Relaxed structures from a DFT study of atomic Br adsorbed on amorphous HfO2 with 6.7 OH per nm²

They can include metastable forms and reference structures, such as a clean host or a free molecule. Learned potentials proposed many of the starting structures, and made any amorphous part.

A slab (BrH14Hf28O63, net moment 1 μB), relaxed in r2SCAN+rVV10 with the first 49 atoms held:
106
Lattice="11.0452 0 0 -0.3012 10.8186 0 0 0 30" pbc="T T F"
H 3.936 6.808 5
O 4.146 7.473 5.655
H 0.503 1.544 6.021
H 2.618 3.776 6.006
O 1.034 0.885 6.479
O 1.971 3.436 6.627
H 6.892 8.544 6.691
O 1.544 9.102 6.869
O 9.528 8.735 7.066
Hf 3.057 7.979 7.209
H 4.377 10.627 7.22
O 2.018 6.307 7.3
O 4.565 9.685 7.311
O 6.901 8.257 7.61
Hf -0.088 9.996 7.559
O 10.165 4.413 7.75
Hf 2.333 1.742 7.914
O 4.261 1.958 7.916
Hf 1.026 4.792 7.981
H 6.879 6.044 7.958
O 9.872 0.572 8.287
O 6.962 5.309 8.578
O 7.571 2.533 8.751
Hf 8.725 8.243 8.782
O 1.72 0.124 8.932
Hf 5.617 9.168 9.042
O 1.548 3.061 9.13
Hf 8.717 4.309 9.109
O 3.958 7.954 9.117
Hf 5.618 2.347 9.356
O 9.403 6.454 9.389
O 10.53 9.066 9.431
O 5.564 0.263 9.567
Hf 8.797 1.012 9.78
O 7.66 9.826 9.836
O 0.983 5.385 9.872
O 5.046 4.194 9.951
O 6.887 7.56 9.973
O 9.74 2.813 10.215
Hf 6.206 5.764 10.69
O 1.466 8.172 10.661
Hf 0.733 10.249 10.7
Hf -0.152 6.857 10.828
Hf 0.517 3.438 10.92
O 7.726 4.499 10.956
O 4.279 2.079 11.061
O 6.846 1.814 11.203
Hf 3.387 7.977 11.179
O 5.192 9.052 11.168
O 10.123 0.255 11.206
O 4.154 6.107 11.318
O 0.868 1.421 11.36
O 2.751 10.173 11.53
O 10.321 5.013 11.595
Hf 5.242 0.331 11.67
Hf 4.018 4.012 11.777
O 9.403 8.134 11.78
Hf 7.346 8.679 11.802
O 2.091 3.646 12.136
O 6.713 6.866 12.483
O 6.735 10.449 12.543
Hf 7.475 3.096 12.65
O 5.768 4.228 12.592
O 0.434 9.901 12.732
O 0.382 6.844 12.9
Hf 10.79 1.041 13.154
O 8.851 1.657 13.166
O 3.029 8.091 13.23
O -0.081 3.135 13.266
O 4.37 0.159 13.481
Hf 10.223 5.116 13.598
Hf 2.25 10.038 13.736
O 8.276 4.678 13.784
Hf 10.161 8.54 13.762
H 5.786 4.876 13.871
O 3.182 5.121 13.917
O 7.943 8.713 13.877
O 6.49 1.811 14.005
O 1.56 1.216 14.101
Hf 1.866 3.316 14.208
Hf 7.939 0.162 14.308
O 3.873 2.814 14.343
Hf 7.423 6.678 14.406
Hf 1.951 6.76 14.367
O 9.645 10.452 14.382
O 9.472 6.792 14.63
O 0.765 5.046 14.824
O 5.865 5.309 14.797
O 0.995 8.56 14.84
Hf 4.917 1.254 15.099
O 6.03 10.498 15.559
O 3.066 10.636 15.677
Hf 4.244 4.592 15.783
H 5.97 9.567 15.844
O 6.629 7.585 15.989
O 3.062 6.438 16.083
O 2.4 3.558 16.269
Br 8.662 1.767 16.43
H 2.459 10.669 16.422
O 5.229 2.784 16.54
H 6.093 7.064 16.606
H 1.747 4.052 16.777
H 6.123 2.821 16.912
H 3.254 6.863 16.923
O 4.911 5.433 17.479
H 5.446 4.976 18.13

A slab (BrH14Hf28O63, net moment 1 μB), relaxed in r2SCAN+rVV10 with the first 49 atoms held:
106
Lattice="11.0452 0 0 -0.3012 10.8186 0 0 0 30" pbc="T T F"
H 3.936 6.808 5
O 4.146 7.473 5.655
H 0.503 1.544 6.021
H 2.618 3.776 6.006
O 1.034 0.885 6.479
O 1.971 3.436 6.627
H 6.892 8.544 6.691
O 1.544 9.102 6.869
O 9.528 8.735 7.066
Hf 3.057 7.979 7.209
H 4.377 10.627 7.22
O 2.018 6.307 7.3
O 4.565 9.685 7.311
O 6.901 8.257 7.61
Hf -0.088 9.996 7.559
O 10.165 4.413 7.75
Hf 2.333 1.742 7.914
O 4.261 1.958 7.916
Hf 1.026 4.792 7.981
H 6.879 6.044 7.958
O 9.872 0.572 8.287
O 6.962 5.309 8.578
O 7.571 2.533 8.751
Hf 8.725 8.243 8.782
O 1.72 0.124 8.932
Hf 5.617 9.168 9.042
O 1.548 3.061 9.13
Hf 8.717 4.309 9.109
O 3.958 7.954 9.117
Hf 5.618 2.347 9.356
O 9.403 6.454 9.389
O 10.53 9.066 9.431
O 5.564 0.263 9.567
Hf 8.797 1.012 9.78
O 7.66 9.826 9.836
O 0.983 5.385 9.872
O 5.046 4.194 9.951
O 6.887 7.56 9.973
O 9.74 2.813 10.215
Hf 6.206 5.764 10.69
O 1.466 8.172 10.661
Hf 0.733 10.249 10.7
Hf -0.152 6.857 10.828
Hf 0.517 3.438 10.92
O 7.726 4.499 10.956
O 4.279 2.079 11.061
O 6.846 1.814 11.203
Hf 3.387 7.977 11.179
O 5.192 9.052 11.168
O 10.118 0.261 11.226
O 0.859 1.407 11.349
O 4.161 6.109 11.321
O 2.784 10.197 11.541
Hf 5.18 0.32 11.644
O 10.295 5.04 11.576
Hf 4.016 4.022 11.789
O 9.4 8.14 11.771
Hf 7.35 8.653 11.774
O 2.111 3.652 12.149
O 6.717 6.848 12.471
O 6.728 10.448 12.478
Hf 7.494 3.107 12.63
O 5.775 4.201 12.611
O 0.447 9.908 12.739
O 0.387 6.862 12.886
O -0.057 3.159 13.09
Hf 10.819 1.062 13.214
O 8.854 1.654 13.189
O 3.049 8.097 13.214
O 4.472 0.113 13.533
Hf 10.235 5.101 13.582
Hf 2.281 10.056 13.745
O 8.283 4.678 13.781
Hf 10.18 8.54 13.751
O 7.91 8.713 13.846
H 5.81 4.856 13.891
O 3.215 5.133 13.93
O 1.692 1.19 13.976
O 6.57 1.833 14.088
Hf 7.908 0.108 14.163
Hf 1.837 3.289 14.256
Hf 1.967 6.765 14.345
O 3.893 2.83 14.374
Hf 7.436 6.671 14.399
O 9.606 10.433 14.381
O 9.479 6.799 14.608
O 0.796 5.079 14.768
O 5.893 5.304 14.809
O 1.014 8.577 14.829
Hf 4.935 1.302 15.113
O 3.11 10.668 15.703
O 6.24 10.675 15.726
Hf 4.236 4.644 15.791
Br 10.559 2.349 15.946
O 6.697 7.569 16.014
H 6.155 9.76 16.049
O 3.072 6.485 16.072
O 2.45 3.602 16.285
H 2.485 10.748 16.431
O 5.182 2.808 16.594
H 6.136 7.054 16.614
H 1.725 3.953 16.812
H 3.254 6.925 16.906
H 5.891 2.874 17.236
O 4.933 5.507 17.477
H 5.482 5.104 18.15

A slab (BrH14Hf28O63, net moment 1 μB), relaxed in r2SCAN+rVV10 with the first 49 atoms held:
106
Lattice="11.0452 0 0 -0.3012 10.8186 0 0 0 30" pbc="T T F"
H 3.936 6.808 5
O 4.146 7.473 5.655
H 0.503 1.544 6.021
H 2.618 3.776 6.006
O 1.034 0.885 6.479
O 1.971 3.436 6.627
H 6.892 8.544 6.691
O 1.544 9.102 6.869
O 9.528 8.735 7.066
Hf 3.057 7.979 7.209
H 4.377 10.627 7.22
O 2.018 6.307 7.3
O 4.565 9.685 7.311
O 6.901 8.257 7.61
Hf -0.088 9.996 7.559
O 10.165 4.413 7.75
Hf 2.333 1.742 7.914
O 4.261 1.958 7.916
Hf 1.026 4.792 7.981
H 6.879 6.044 7.958
O 9.872 0.572 8.287
O 6.962 5.309 8.578
O 7.571 2.533 8.751
Hf 8.725 8.243 8.782
O 1.72 0.124 8.932
Hf 5.617 9.168 9.042
O 1.548 3.061 9.13
Hf 8.717 4.309 9.109
O 3.958 7.954 9.117
Hf 5.618 2.347 9.356
O 9.403 6.454 9.389
O 10.53 9.066 9.431
O 5.564 0.263 9.567
Hf 8.797 1.012 9.78
O 7.66 9.826 9.836
O 0.983 5.385 9.872
O 5.046 4.194 9.951
O 6.887 7.56 9.973
O 9.74 2.813 10.215
Hf 6.206 5.764 10.69
O 1.466 8.172 10.661
Hf 0.733 10.249 10.7
Hf -0.152 6.857 10.828
Hf 0.517 3.438 10.92
O 7.726 4.499 10.956
O 4.279 2.079 11.061
O 6.846 1.814 11.203
Hf 3.387 7.977 11.179
O 5.192 9.052 11.168
O 10.049 0.216 11.234
O 4.167 6.109 11.328
O 0.934 1.444 11.355
O 2.783 10.181 11.53
Hf 5.167 0.312 11.643
O 10.308 5.02 11.589
Hf 4.031 4.008 11.791
O 9.408 8.124 11.774
Hf 7.366 8.67 11.762
O 2.09 3.761 12.136
O 6.73 6.869 12.474
O 6.711 10.452 12.483
Hf 7.473 3.109 12.64
O 5.782 4.238 12.616
O 0.448 9.909 12.736
O 0.383 6.862 12.896
Hf 10.806 1.051 13.092
O 3.032 8.109 13.231
O 8.865 1.693 13.27
O -0.067 3.14 13.251
O 4.41 0.178 13.504
Hf 10.231 5.139 13.583
O 8.288 4.677 13.811
Hf 10.177 8.571 13.762
O 7.946 8.748 13.831
Hf 2.265 10.059 13.774
H 5.773 4.902 13.926
O 3.195 5.152 13.952
O 1.58 1.218 14.08
O 6.554 1.832 14.077
Hf 7.899 0.102 14.164
Hf 1.888 3.33 14.187
O 3.898 2.827 14.285
Hf 7.431 6.682 14.401
Hf 1.959 6.771 14.367
O 9.627 10.498 14.412
O 9.474 6.819 14.607
O 0.76 5.053 14.809
O 5.86 5.351 14.837
O 0.999 8.588 14.838
Hf 4.918 1.306 15.119
O 3.141 10.641 15.682
O 6.237 10.711 15.721
Hf 4.211 4.673 15.846
O 6.761 7.652 15.987
O 3.01 6.479 16.114
H 6.126 9.83 16.126
O 2.372 3.592 16.243
H 3.001 10.204 16.536
O 5.09 2.803 16.574
H 1.713 4.113 16.715
H 6.23 7.267 16.694
H 3.203 7.11 16.841
H 5.467 2.922 17.45
O 4.914 5.254 17.586
H 4.742 6.044 18.108
Br 4.165 8.675 18.11
